Relaxed crystal structures

C2H9N5Cl2 (P21/c), relaxed in r2SCAN+rVV10:
{"group": "P2_1/c", "cell": {"a": 6.317, "b": 16.904, "c": 6.488, "beta": 96.34}, "sites": [["C", "4e", 0.0526, 0.0934, 0.1839], ["C", "4e", 0.3576, 0.1831, 0.2566], ["H", "4e", 0.0418, 0.5152, 0.8057], ["H", "4e", 0.0556, 0.2129, 0.1371], ["H", "4e", 0.1436, 0.6219, 0.5748], ["H", "4e", 0.2171, 0.0488, 0.4512], ["H", "4e", 0.2183, 0.5381, 0.4335], ["H", "4e", 0.2902, 0.1983, 0.759], ["H", "4e", 0.3566, 0.6442, 0.1185], ["H", "4e", 0.4837, 0.0708, 0.2546], ["H", "4e", 0.4434, 0.7232, 0.7074], ["N", "4e", 0.1198, 0.0373, 0.3167], ["N", "4e", 0.1166, 0.5843, 0.4514], ["N", "4e", 0.1535, 0.1651, 0.181], ["N", "4e", 0.4026, 0.241, 0.789], ["N", "4e", 0.5054, 0.1289, 0.2931], ["Cl", "4e", 0.1223, 0.6849, 0.8713], ["Cl", "4e", 0.3714, 0.0543, 0.7684]]}
